Relaxed structures from a DFT study of an adlayer of tmeda on Ni/Si-terminated NiSi(111)

They can include metastable forms and reference structures, such as a clean host or a free molecule. Learned potentials proposed many of the starting structures, and made any amorphous part.

A slab (C6H16N2Ni42Si48), relaxed in rev-vdW-DF2 with the first 51 atoms held:
114
Lattice="12.2077 0 0 -3.6401 9.4845 0 0 0 27.5" pbc="T T F"
Si 10.925 0.632 6
Si 5.643 3.794 6
Si 0.36 6.955 6
Ni 10.224 2.833 6.214
Ni 4.942 5.995 6.214
Ni -0.341 9.156 6.214
Si 5.426 0.475 6.349
Si 0.144 3.637 6.349
Si 7.069 6.798 6.349
Si 1.746 1.488 6.425
Si 8.671 4.65 6.425
Si 3.389 7.811 6.425
Ni 3.874 2.291 6.56
Ni -1.409 5.453 6.56
Ni 5.516 8.614 6.56
Si 8.455 1.331 6.774
Si 3.172 4.492 6.774
Si -2.11 7.654 6.774
Ni 6.365 2.25 7.511
Ni 1.083 5.412 7.511
Ni 8.008 8.573 7.511
Ni -0.119 1.743 7.78
Ni 6.806 4.905 7.78
Ni 1.523 8.066 7.78
Si 9.998 2.662 8.517
Si 4.716 5.824 8.517
Si -0.567 8.985 8.517
Ni 2.372 1.702 8.731
Ni 9.297 4.863 8.731
Ni 4.015 8.025 8.731
Si 6.102 0.357 8.942
Si 4.499 2.505 8.866
Si 0.82 3.518 8.942
Si -0.783 5.667 8.866
Si 7.745 6.68 8.942
Si 6.142 8.828 8.866
Ni 8.229 1.16 9.077
Ni 2.947 4.321 9.077
Ni -2.336 7.483 9.077
Si 0.603 0.2 9.291
Si 7.528 3.361 9.291
Si 2.246 6.522 9.291
Ni 10.721 1.119 10.028
Ni 5.438 4.28 10.028
Ni 0.156 7.441 10.028
Ni 4.236 0.612 10.296
Ni -1.046 3.773 10.296
Ni 5.879 6.934 10.296
Si 2.147 1.531 11.033
Si 9.072 4.692 11.033
Si 3.789 7.854 11.033
Ni 6.733 0.557 11.21
Ni 8.363 6.874 11.224
Ni 1.419 3.736 11.26
Si 8.866 1.368 11.415
Si 3.57 4.506 11.414
Si -0.129 5.552 11.449
Si -1.714 7.678 11.413
Si 5.165 2.362 11.502
Si 6.798 8.692 11.491
Ni 0.373 0.01 11.582
Ni 7.304 3.166 11.568
Ni 2.021 6.34 11.576
Si -0.321 2.222 11.77
Si 6.597 5.386 11.804
Si 1.318 8.554 11.788
Ni 4.484 6.309 12.531
Ni -0.794 9.47 12.546
Ni 9.713 3.128 12.692
Ni 3.269 2.618 12.859
Ni -2.009 5.791 12.862
Ni 4.917 8.973 12.891
Si 6.517 0.345 13.566
Si 1.238 3.405 13.642
Ni 0.464 5.693 13.646
Si 8.168 6.617 13.612
Ni 5.662 2.551 13.744
Ni 7.374 8.849 13.705
Si 0.937 0.068 13.948
Si 7.767 3.276 13.893
Si 2.593 6.406 13.93
Ni -0.524 1.854 13.954
Si 4.175 4.427 14.028
Ni 6.371 5.071 14.009
Si -1.051 7.582 14.004
Ni 1.153 8.204 13.984
Si 9.495 1.167 14.144
Si -1.064 4.125 14.219
Si 5.808 7.263 14.247
Si 4.154 0.913 14.302
H 7.024 1.361 16.233
H 8.955 5.089 16.237
H 3.934 9.142 16.202
H 8.633 3.105 16.278
N -1.258 4.317 16.312
H 0.321 5.739 16.322
H -1.963 6.305 16.334
N 9.122 1.088 16.379
H -0.819 2.287 16.401
H 0.836 4.047 16.567
H 11.089 0.324 16.694
C 7.739 0.643 16.659
C 9.922 5.321 16.7
H 6.152 8.606 16.71
C 0.066 4.791 16.812
C 9.274 2.467 16.91
C 10.715 2.976 16.942
C 10.058 0.141 17.023
H 7.583 0.573 17.751
H 9.828 5.348 17.799
H 8.846 2.49 17.93
H 0.006 4.926 17.905
H -1.145 3.047 17.987
H 9.979 0.222 18.123

A slab (C6H16N2Ni42Si48), relaxed in rev-vdW-DF2 with the first 51 atoms held:
114
Lattice="12.2077 0 0 -3.6401 9.4845 0 0 0 27.5" pbc="T T F"
Si 10.925 0.632 6
Si 5.643 3.794 6
Si 0.36 6.955 6
Ni 10.224 2.833 6.214
Ni 4.942 5.995 6.214
Ni -0.341 9.156 6.214
Si 5.426 0.475 6.349
Si 0.144 3.637 6.349
Si 7.069 6.798 6.349
Si 1.746 1.488 6.425
Si 8.671 4.65 6.425
Si 3.389 7.811 6.425
Ni 3.874 2.291 6.56
Ni -1.409 5.453 6.56
Ni 5.516 8.614 6.56
Si 8.455 1.331 6.774
Si 3.172 4.492 6.774
Si -2.11 7.654 6.774
Ni 6.365 2.25 7.511
Ni 1.083 5.412 7.511
Ni 8.008 8.573 7.511
Ni -0.119 1.743 7.78
Ni 6.806 4.905 7.78
Ni 1.523 8.066 7.78
Si 9.998 2.662 8.517
Si 4.716 5.824 8.517
Si -0.567 8.985 8.517
Ni 2.372 1.702 8.731
Ni 9.297 4.863 8.731
Ni 4.015 8.025 8.731
Si 6.102 0.357 8.942
Si 4.499 2.505 8.866
Si 0.82 3.518 8.942
Si -0.783 5.667 8.866
Si 7.745 6.68 8.942
Si 6.142 8.828 8.866
Ni 8.229 1.16 9.077
Ni 2.947 4.321 9.077
Ni -2.336 7.483 9.077
Si 0.603 0.2 9.291
Si 7.528 3.361 9.291
Si 2.246 6.522 9.291
Ni 10.721 1.119 10.028
Ni 5.438 4.28 10.028
Ni 0.156 7.441 10.028
Ni 4.236 0.612 10.296
Ni -1.046 3.773 10.296
Ni 5.879 6.934 10.296
Si 2.147 1.531 11.033
Si 9.072 4.692 11.033
Si 3.789 7.854 11.033
Ni 1.438 3.715 11.225
Ni 8.375 6.88 11.225
Ni 6.697 0.57 11.27
Si 8.848 1.331 11.413
Si 3.568 4.519 11.399
Si -1.697 7.69 11.418
Si 5.157 2.387 11.456
Si -0.124 5.536 11.477
Si 6.805 8.683 11.505
Ni 0.378 0.002 11.568
Ni 7.301 3.176 11.583
Ni 2.016 6.336 11.582
Si -0.321 2.222 11.799
Si 6.608 5.395 11.792
Si 1.314 8.545 11.78
Ni 9.761 3.131 12.513
Ni 4.494 6.311 12.537
Ni -0.84 9.456 12.676
Ni 3.286 2.62 12.858
Ni -2.005 5.797 12.88
Ni 4.911 8.935 12.868
Si 1.264 3.441 13.613
Si 8.178 6.659 13.609
Si 6.519 0.237 13.661
Ni 5.745 2.514 13.671
Ni 0.456 5.68 13.691
Ni 7.308 8.859 13.746
Si 0.851 0.07 13.89
Si 7.872 3.206 13.942
Si 4.252 4.423 13.945
Si 2.585 6.396 13.944
Si 9.47 1.255 14.037
Ni -0.538 1.879 14.002
Ni 6.454 5.03 13.988
Ni 1.108 8.175 13.968
Si -1.09 7.487 14.128
Si -1.091 4.064 14.164
Si 4.215 0.96 14.252
Si 5.803 7.223 14.304
H 2.421 2.743 16.126
H 1.992 0.367 16.151
N 3.885 1.221 16.336
H 4.109 3.329 16.264
H 0.571 8.13 16.408
H -1.575 5.233 16.538
H 0.118 5.798 16.484
N -1.335 7.331 16.485
C 3.385 2.59 16.629
H 8.86 6.742 16.594
H -3.118 8.496 16.606
H 5.865 1.846 16.695
H 5.639 0.085 16.777
C 2.84 0.277 16.849
C -0.878 5.998 16.907
C 5.188 1.051 17.035
C -2.707 7.549 16.977
C -0.352 8.312 16.992
H 3.264 2.703 17.72
H 2.5 0.665 17.825
H -0.833 5.945 18.012
H 5.033 1.126 18.125
H -2.732 7.535 18.084
H -0.133 8.083 18.054

A slab (C6H16N2Ni42Si48), relaxed in rev-vdW-DF2 with the first 51 atoms held:
114
Lattice="12.2077 0 0 -3.6401 9.4845 0 0 0 27.5" pbc="T T F"
Si 10.925 0.632 6
Si 5.643 3.794 6
Si 0.36 6.955 6
Ni 10.224 2.833 6.214
Ni 4.942 5.995 6.214
Ni -0.341 9.156 6.214
Si 5.426 0.475 6.349
Si 0.144 3.637 6.349
Si 7.069 6.798 6.349
Si 1.746 1.488 6.425
Si 8.671 4.65 6.425
Si 3.389 7.811 6.425
Ni 3.874 2.291 6.56
Ni -1.409 5.453 6.56
Ni 5.516 8.614 6.56
Si 8.455 1.331 6.774
Si 3.172 4.492 6.774
Si -2.11 7.654 6.774
Ni 6.365 2.25 7.511
Ni 1.083 5.412 7.511
Ni 8.008 8.573 7.511
Ni -0.119 1.743 7.78
Ni 6.806 4.905 7.78
Ni 1.523 8.066 7.78
Si 9.998 2.662 8.517
Si 4.716 5.824 8.517
Si -0.567 8.985 8.517
Ni 2.372 1.702 8.731
Ni 9.297 4.863 8.731
Ni 4.015 8.025 8.731
Si 6.102 0.357 8.942
Si 4.499 2.505 8.866
Si 0.82 3.518 8.942
Si -0.783 5.667 8.866
Si 7.745 6.68 8.942
Si 6.142 8.828 8.866
Ni 8.229 1.16 9.077
Ni 2.947 4.321 9.077
Ni -2.336 7.483 9.077
Si 0.603 0.2 9.291
Si 7.528 3.361 9.291
Si 2.246 6.522 9.291
Ni 10.721 1.119 10.028
Ni 5.438 4.28 10.028
Ni 0.156 7.441 10.028
Ni 4.236 0.612 10.296
Ni -1.046 3.773 10.296
Ni 5.879 6.934 10.296
Si 2.147 1.531 11.033
Si 9.072 4.692 11.033
Si 3.789 7.854 11.033
Ni 6.729 0.56 11.231
Ni 8.369 6.873 11.212
Ni 1.414 3.728 11.287
Si 8.871 1.355 11.424
Si 3.567 4.499 11.411
Si -1.71 7.665 11.404
Si 5.168 2.37 11.481
Si -0.123 5.544 11.466
Si 6.816 8.685 11.483
Ni 0.376 0.005 11.577
Ni 7.308 3.168 11.576
Ni 2.019 6.33 11.583
Si -0.32 2.217 11.781
Si 6.605 5.384 11.795
Si 1.334 8.551 11.787
Ni 4.491 6.291 12.53
Ni -0.796 9.455 12.525
Ni 9.755 3.146 12.613
Ni 4.936 8.918 12.845
Ni 3.277 2.607 12.858
Ni -1.996 5.782 12.86
Si 6.579 0.285 13.634
Si 8.18 6.617 13.588
Ni 5.714 2.517 13.71
Si 1.278 3.421 13.74
Ni 0.45 5.654 13.697
Ni 7.367 8.837 13.717
Si 0.935 0.032 13.93
Si 7.83 3.212 13.927
Si 2.586 6.337 13.93
Si 9.5 1.207 14.002
Ni -0.505 1.853 13.975
Si 4.215 4.396 14.011
Ni 6.412 5.027 13.992
Si -1.035 7.571 13.985
Ni 1.171 8.164 13.982
Si 4.221 0.877 14.18
Si -1.112 4.095 14.265
Si 5.828 7.226 14.262
H 8.908 5.486 16.035
H -1.788 6.437 16.216
N -1.545 4.326 16.325
H 2.21 1.34 16.388
H 0.333 5.242 16.394
H 0.184 2.432 16.527
H 8.882 3.208 16.547
H 10.365 2.233 16.649
C 9.864 5.559 16.57
H 3.735 2.237 16.651
N 1.987 3.39 16.791
C 9.911 3.191 16.928
C 2.692 2.132 16.983
C -0.219 4.514 17.009
C 0.591 3.227 17.176
H 3.713 4.516 17.161
H 2.209 5.446 17.26
C 2.666 4.474 17.494
H 9.681 5.654 17.654
H 9.901 3.308 18.024
H -0.428 4.976 17.99
H 2.695 1.814 18.05
H 0.51 2.864 18.228
H 2.65 4.326 18.598

A slab (C6H16N2Ni42Si48), relaxed in rev-vdW-DF2 with the first 51 atoms held:
114
Lattice="12.2077 0 0 -3.6401 9.4845 0 0 0 27.5" pbc="T T F"
Si 10.925 0.632 6
Si 5.643 3.794 6
Si 0.36 6.955 6
Ni 10.224 2.833 6.214
Ni 4.942 5.995 6.214
Ni -0.341 9.156 6.214
Si 5.426 0.475 6.349
Si 0.144 3.637 6.349
Si 7.069 6.798 6.349
Si 1.746 1.488 6.425
Si 8.671 4.65 6.425
Si 3.389 7.811 6.425
Ni 3.874 2.291 6.56
Ni -1.409 5.453 6.56
Ni 5.516 8.614 6.56
Si 8.455 1.331 6.774
Si 3.172 4.492 6.774
Si -2.11 7.654 6.774
Ni 6.365 2.25 7.511
Ni 1.083 5.412 7.511
Ni 8.008 8.573 7.511
Ni -0.119 1.743 7.78
Ni 6.806 4.905 7.78
Ni 1.523 8.066 7.78
Si 9.998 2.662 8.517
Si 4.716 5.824 8.517
Si -0.567 8.985 8.517
Ni 2.372 1.702 8.731
Ni 9.297 4.863 8.731
Ni 4.015 8.025 8.731
Si 6.102 0.357 8.942
Si 4.499 2.505 8.866
Si 0.82 3.518 8.942
Si -0.783 5.667 8.866
Si 7.745 6.68 8.942
Si 6.142 8.828 8.866
Ni 8.229 1.16 9.077
Ni 2.947 4.321 9.077
Ni -2.336 7.483 9.077
Si 0.603 0.2 9.291
Si 7.528 3.361 9.291
Si 2.246 6.522 9.291
Ni 10.721 1.119 10.028
Ni 5.438 4.28 10.028
Ni 0.156 7.441 10.028
Ni 4.236 0.612 10.296
Ni -1.046 3.773 10.296
Ni 5.879 6.934 10.296
Si 2.147 1.531 11.033
Si 9.072 4.692 11.033
Si 3.789 7.854 11.033
Ni 6.73 0.56 11.229
Ni 8.369 6.873 11.213
Ni 1.416 3.729 11.278
Si 8.871 1.358 11.424
Si 3.569 4.5 11.412
Si -1.71 7.667 11.406
Si 5.17 2.369 11.484
Si -0.123 5.545 11.463
Si 6.816 8.686 11.485
Ni 0.377 0.006 11.579
Ni 7.309 3.169 11.578
Ni 2.02 6.331 11.581
Si -0.32 2.218 11.779
Si 6.605 5.385 11.796
Si 1.333 8.553 11.788
Ni 4.492 6.293 12.53
Ni -0.794 9.457 12.527
Ni 9.754 3.148 12.619
Ni 4.935 8.921 12.847
Ni 3.279 2.609 12.858
Ni -1.995 5.783 12.861
Si 6.574 0.293 13.631
Si 8.18 6.617 13.59
Ni 5.71 2.52 13.714
Si 1.273 3.427 13.705
Ni 0.451 5.663 13.69
Ni 7.369 8.839 13.718
Si 0.939 0.033 13.936
Si 7.827 3.214 13.935
Si 2.588 6.345 13.929
Si 9.501 1.208 14.002
Ni -0.502 1.853 13.971
Si 4.209 4.401 14.018
Ni 6.408 5.029 13.993
Si -1.036 7.573 13.988
Ni 1.17 8.17 13.983
Si 4.212 0.883 14.2
Si -1.099 4.096 14.265
Si 5.829 7.229 14.261
H 8.893 5.378 16.042
H -1.857 6.413 16.203
N -1.495 4.32 16.324
H 0.346 5.319 16.348
H 2.451 1.56 16.458
H 0.367 2.535 16.51
H 9.008 3.09 16.555
C 9.848 5.507 16.569
H 10.552 2.217 16.675
H 3.913 2.539 16.766
C 10.034 3.146 16.94
N 2.099 3.59 16.87
C -0.171 4.586 16.989
C 2.87 2.373 17.072
C 0.7 3.343 17.185
H 3.735 4.815 17.321
H 2.171 5.646 17.372
C 2.68 4.702 17.612
H 9.67 5.6 17.653
H 10.013 3.276 18.035
H -0.391 5.067 17.958
H 2.863 2.043 18.137
H 0.584 2.963 18.229
H 2.633 4.541 18.714

A slab (C12H32N4Ni42Si48), relaxed in rev-vdW-DF2 with the first 51 atoms held:
138
Lattice="12.2077 0 0 -3.6401 9.4845 0 0 0 27.5" pbc="T T F"
Si 10.925 0.632 6
Si 5.643 3.794 6
Si 0.36 6.955 6
Ni 10.224 2.833 6.214
Ni 4.942 5.995 6.214
Ni -0.341 9.156 6.214
Si 5.426 0.475 6.349
Si 0.144 3.637 6.349
Si 7.069 6.798 6.349
Si 1.746 1.488 6.425
Si 8.671 4.65 6.425
Si 3.389 7.811 6.425
Ni 3.874 2.291 6.56
Ni -1.409 5.453 6.56
Ni 5.516 8.614 6.56
Si 8.455 1.331 6.774
Si 3.172 4.492 6.774
Si -2.11 7.654 6.774
Ni 6.365 2.25 7.511
Ni 1.083 5.412 7.511
Ni 8.008 8.573 7.511
Ni -0.119 1.743 7.78
Ni 6.806 4.905 7.78
Ni 1.523 8.066 7.78
Si 9.998 2.662 8.517
Si 4.716 5.824 8.517
Si -0.567 8.985 8.517
Ni 2.372 1.702 8.731
Ni 9.297 4.863 8.731
Ni 4.015 8.025 8.731
Si 6.102 0.357 8.942
Si 4.499 2.505 8.866
Si 0.82 3.518 8.942
Si -0.783 5.667 8.866
Si 7.745 6.68 8.942
Si 6.142 8.828 8.866
Ni 8.229 1.16 9.077
Ni 2.947 4.321 9.077
Ni -2.336 7.483 9.077
Si 0.603 0.2 9.291
Si 7.528 3.361 9.291
Si 2.246 6.522 9.291
Ni 10.721 1.119 10.028
Ni 5.438 4.28 10.028
Ni 0.156 7.441 10.028
Ni 4.236 0.612 10.296
Ni -1.046 3.773 10.296
Ni 5.879 6.934 10.296
Si 2.147 1.531 11.033
Si 9.072 4.692 11.033
Si 3.789 7.854 11.033
Ni 6.731 0.553 11.223
Ni 8.355 6.9 11.236
Ni 1.426 3.729 11.264
Si 8.864 1.367 11.426
Si 3.575 4.513 11.416
Si -1.71 7.668 11.412
Si 6.801 8.713 11.444
Si 5.157 2.367 11.481
Si -0.126 5.544 11.469
Ni 0.38 0.012 11.577
Ni 7.3 3.172 11.585
Ni 2.022 6.33 11.592
Si -0.328 2.221 11.781
Si 6.62 5.385 11.751
Si 1.324 8.553 11.796
Ni -0.786 9.465 12.525
Ni 9.759 3.153 12.605
Ni 4.458 6.286 12.627
Ni 3.284 2.625 12.892
Ni -1.998 5.781 12.869
Ni 4.925 8.94 12.853
Si 6.536 0.287 13.603
Si 1.237 3.421 13.63
Si 8.163 6.569 13.59
Ni 7.399 8.836 13.643
Ni 5.719 2.497 13.692
Ni 0.419 5.658 13.709
Si 0.963 0.082 13.928
Ni 6.41 5.008 13.927
Si 2.537 6.343 13.926
Si 9.499 1.228 14.009
Ni -0.516 1.867 13.986
Si 7.829 3.196 13.953
Si -1.058 7.587 14.004
Ni 1.145 8.178 13.992
Si 4.242 4.326 14.12
Si 5.854 7.262 14.193
Si 4.168 0.891 14.275
Si -1.113 4.096 14.293
H 8.617 5.072 16.049
H -2.384 6.397 16.059
H 1.97 4.205 16.208
H 3.566 8.104 16.233
H 2.667 2.562 16.273
N 5.611 7.478 16.313
H 7.096 8.988 16.255
H 4.767 9.408 16.277
H 11.433 1.809 16.395
N 4.049 4.141 16.435
H 6.187 5.491 16.416
H 3.375 6.102 16.378
N -1.607 4.485 16.51
H -0.053 5.915 16.52
C 9.504 5.472 16.561
H 7.711 7.352 16.568
H 4.89 2.235 16.69
H 9.253 2.904 16.695
H 6.078 3.541 16.686
C 2.722 3.574 16.698
C 4.519 8.415 16.68
C 6.896 8.051 16.789
C 5.073 3.264 17.03
C 4.09 5.514 16.981
C 5.483 6.139 16.968
H 1.117 0.86 17.102
C -0.425 5.097 17.155
C 10.129 3.28 17.252
H 0.34 4.333 17.299
C 11.077 2.1 17.401
H 9.265 5.696 17.62
H 10.434 1.262 17.767
H 2.522 3.531 17.786
H 4.431 8.473 17.781
H 6.832 8.225 17.878
H 3.699 5.489 18.018
H 5.85 6.249 18.004
H 5.015 3.306 18.136
H -0.717 5.502 18.144
C 0.874 1.058 18.157
H 9.764 3.622 18.242
N 0.038 2.249 18.265
H 0.37 0.153 18.571
H 1.812 1.206 18.712
C -0.306 2.509 19.651
H -0.854 3.456 19.75
H 11.271 1.698 20.088
H 0.612 2.585 20.252

A slab (C12H32N4Ni42Si48), relaxed in rev-vdW-DF2 with the first 51 atoms held:
138
Lattice="12.2077 0 0 -3.6401 9.4845 0 0 0 27.5" pbc="T T F"
Si 10.925 0.632 6
Si 5.643 3.794 6
Si 0.36 6.955 6
Ni 10.224 2.833 6.214
Ni 4.942 5.995 6.214
Ni -0.341 9.156 6.214
Si 5.426 0.475 6.349
Si 0.144 3.637 6.349
Si 7.069 6.798 6.349
Si 1.746 1.488 6.425
Si 8.671 4.65 6.425
Si 3.389 7.811 6.425
Ni 3.874 2.291 6.56
Ni -1.409 5.453 6.56
Ni 5.516 8.614 6.56
Si 8.455 1.331 6.774
Si 3.172 4.492 6.774
Si -2.11 7.654 6.774
Ni 6.365 2.25 7.511
Ni 1.083 5.412 7.511
Ni 8.008 8.573 7.511
Ni -0.119 1.743 7.78
Ni 6.806 4.905 7.78
Ni 1.523 8.066 7.78
Si 9.998 2.662 8.517
Si 4.716 5.824 8.517
Si -0.567 8.985 8.517
Ni 2.372 1.702 8.731
Ni 9.297 4.863 8.731
Ni 4.015 8.025 8.731
Si 6.102 0.357 8.942
Si 4.499 2.505 8.866
Si 0.82 3.518 8.942
Si -0.783 5.667 8.866
Si 7.745 6.68 8.942
Si 6.142 8.828 8.866
Ni 8.229 1.16 9.077
Ni 2.947 4.321 9.077
Ni -2.336 7.483 9.077
Si 0.603 0.2 9.291
Si 7.528 3.361 9.291
Si 2.246 6.522 9.291
Ni 10.721 1.119 10.028
Ni 5.438 4.28 10.028
Ni 0.156 7.441 10.028
Ni 4.236 0.612 10.296
Ni -1.046 3.773 10.296
Ni 5.879 6.934 10.296
Si 2.147 1.531 11.033
Si 9.072 4.692 11.033
Si 3.789 7.854 11.033
Ni 8.379 6.878 11.217
Ni 6.71 0.573 11.269
Ni 1.424 3.729 11.258
Si 8.865 1.35 11.423
Si 3.569 4.502 11.414
Si -1.697 7.69 11.423
Si 5.16 2.386 11.453
Si -0.124 5.548 11.452
Si 6.817 8.685 11.49
Ni 0.381 0.01 11.591
Ni 7.308 3.174 11.585
Ni 2.02 6.33 11.582
Si -0.317 2.217 11.77
Si 6.615 5.392 11.794
Si 1.33 8.545 11.758
Ni 4.506 6.294 12.524
Ni 9.762 3.141 12.596
Ni -0.801 9.475 12.62
Ni 3.292 2.611 12.872
Ni -1.995 5.772 12.856
Ni 4.93 8.912 12.852
Si 1.246 3.394 13.627
Si 8.183 6.628 13.591
Si 6.557 0.254 13.651
Ni 5.739 2.504 13.663
Ni 0.47 5.65 13.671
Ni 7.352 8.836 13.725
Si 7.853 3.205 13.937
Si 2.607 6.345 13.92
Ni 1.158 8.157 13.938
Si 0.909 0.044 13.957
Si 9.489 1.207 13.998
Ni -0.525 1.848 13.962
Si 4.25 4.408 13.996
Ni 6.442 5.023 13.992
Si -1.04 7.536 13.971
Si -1.083 4.091 14.241
Si 4.231 0.922 14.253
Si 5.816 7.22 14.292
H 9.148 5.505 16.03
H 3.157 3.083 16.086
H 1.961 1.752 16.192
H -1.522 6.375 16.228
H 1.577 8.252 16.234
N 3.982 1.142 16.346
H 5.459 2.649 16.431
N -1.392 4.286 16.355
H 9.051 3.128 16.548
H 0.532 5.164 16.501
H 8.646 7.725 16.496
H -0.94 8.965 16.496
C 2.909 2.14 16.593
H 10.575 2.197 16.569
H 0.482 3.386 16.644
C 10.07 5.552 16.628
H 6.081 0.993 16.681
C 5.255 1.678 16.902
C 10.087 3.12 16.914
C -0.023 4.318 16.928
H 3.619 8.037 17.12
C -0.076 9.362 17.051
H 0.467 7.306 17.228
C 0.991 8.287 17.172
C 8.503 7.847 17.579
H 2.822 2.315 17.68
H 8.442 8.928 17.778
H 7.527 7.385 17.853
H 5.156 1.781 17.995
H 10.098 3.163 18.016
H -0.062 4.392 18.027
H 2.958 6.6 17.954
H 3.202 0.171 18.052
C 9.759 5.84 18.101
C 3.141 7.696 18.052
N -2.587 7.277 18.329
N 1.915 8.449 18.294
H 8.837 5.294 18.415
H -1.631 5.489 18.75
H 3.844 7.852 18.883
H 1.025 6.971 19.563
C 1.305 8.054 19.552
C -2.724 7.557 19.749
H 0.392 8.635 19.742
H -2.772 8.645 19.907
H 8.563 7.107 20.19
H -1.854 7.163 20.296
H 2.005 8.235 20.381

A slab (C12H32N4Ni42Si48), relaxed in rev-vdW-DF2 with the first 51 atoms held:
138
Lattice="12.2077 0 0 -3.6401 9.4845 0 0 0 27.5" pbc="T T F"
Si 10.925 0.632 6
Si 5.643 3.794 6
Si 0.36 6.955 6
Ni 10.224 2.833 6.214
Ni 4.942 5.995 6.214
Ni -0.341 9.156 6.214
Si 5.426 0.475 6.349
Si 0.144 3.637 6.349
Si 7.069 6.798 6.349
Si 1.746 1.488 6.425
Si 8.671 4.65 6.425
Si 3.389 7.811 6.425
Ni 3.874 2.291 6.56
Ni -1.409 5.453 6.56
Ni 5.516 8.614 6.56
Si 8.455 1.331 6.774
Si 3.172 4.492 6.774
Si -2.11 7.654 6.774
Ni 6.365 2.25 7.511
Ni 1.083 5.412 7.511
Ni 8.008 8.573 7.511
Ni -0.119 1.743 7.78
Ni 6.806 4.905 7.78
Ni 1.523 8.066 7.78
Si 9.998 2.662 8.517
Si 4.716 5.824 8.517
Si -0.567 8.985 8.517
Ni 2.372 1.702 8.731
Ni 9.297 4.863 8.731
Ni 4.015 8.025 8.731
Si 6.102 0.357 8.942
Si 4.499 2.505 8.866
Si 0.82 3.518 8.942
Si -0.783 5.667 8.866
Si 7.745 6.68 8.942
Si 6.142 8.828 8.866
Ni 8.229 1.16 9.077
Ni 2.947 4.321 9.077
Ni -2.336 7.483 9.077
Si 0.603 0.2 9.291
Si 7.528 3.361 9.291
Si 2.246 6.522 9.291
Ni 10.721 1.119 10.028
Ni 5.438 4.28 10.028
Ni 0.156 7.441 10.028
Ni 4.236 0.612 10.296
Ni -1.046 3.773 10.296
Ni 5.879 6.934 10.296
Si 2.147 1.531 11.033
Si 9.072 4.692 11.033
Si 3.789 7.854 11.033
Ni 8.374 6.875 11.222
Ni 6.709 0.57 11.271
Ni 1.426 3.735 11.262
Si 8.863 1.35 11.422
Si 5.156 2.387 11.45
Si 3.568 4.506 11.412
Si -0.127 5.55 11.447
Si -1.7 7.68 11.43
Si 6.8 8.687 11.485
Ni 0.372 0.002 11.574
Ni 7.311 3.168 11.588
Ni 2.022 6.334 11.578
Si -0.308 2.219 11.762
Si 6.61 5.39 11.79
Si 1.32 8.541 11.768
Ni 4.501 6.3 12.521
Ni 9.752 3.128 12.62
Ni -0.809 9.468 12.6
Ni 3.287 2.614 12.878
Ni -1.999 5.78 12.863
Ni 4.93 8.938 12.888
Si 6.532 0.239 13.636
Si 1.245 3.386 13.64
Ni 0.484 5.66 13.643
Si 8.174 6.605 13.604
Ni 5.729 2.48 13.661
Ni 7.35 8.816 13.704
Si 0.892 0.023 13.918
Ni -0.522 1.844 13.944
Si 7.836 3.179 13.928
Si 2.614 6.399 13.93
Si 4.229 4.417 13.988
Ni 6.431 5.005 13.981
Si -1.062 7.547 14.027
Ni 1.132 8.168 13.957
Si 9.513 1.17 14.117
Si 4.194 0.921 14.239
Si -1.067 4.103 14.207
Si 5.805 7.203 14.288
H 2.11 2.253 16.159
H 8.845 4.932 16.244
H 7.235 1.064 16.322
H 5.689 2.244 16.304
N -1.314 4.327 16.347
H 0.148 5.865 16.312
H -2.176 6.249 16.311
H 1.881 0.508 16.438
N 3.892 1.15 16.418
H -0.752 2.331 16.418
H 8.657 2.943 16.416
H 4.225 3.207 16.387
H 4.281 8.899 16.373
N 9.314 0.982 16.531
H 0.792 4.234 16.605
H 0.147 8.541 16.577
C 2.467 1.389 16.737
C 9.788 5.251 16.705
C 7.987 0.426 16.801
H 11.34 0.383 16.759
C 4.72 2.325 16.821
C -0.038 4.917 16.833
H 6.513 8.562 16.776
H 5.757 4.724 16.875
H 1.761 9.215 16.882
C 9.369 2.369 17.035
C 10.77 2.98 16.993
C 10.339 0.107 17.115
C 0.689 9.371 17.054
H 2.337 1.568 17.819
H 9.683 5.301 17.805
H 7.79 0.385 17.894
H -0.106 5.077 17.924
H -1.044 3.076 18.021
C 5.85 4.761 17.971
H 8.972 2.393 18.07
H 0.473 9.384 18.136
H 10.299 0.145 18.224
H 6.707 5.411 18.203
C 4.967 2.521 18.318
H 4.93 5.24 18.386
N 6.087 3.435 18.533
H 5.239 1.566 18.795
H 4.044 2.892 18.829
C 6.413 3.515 19.947
H 7.296 4.156 20.086
H 6.646 2.513 20.337
H 5.582 3.94 20.558
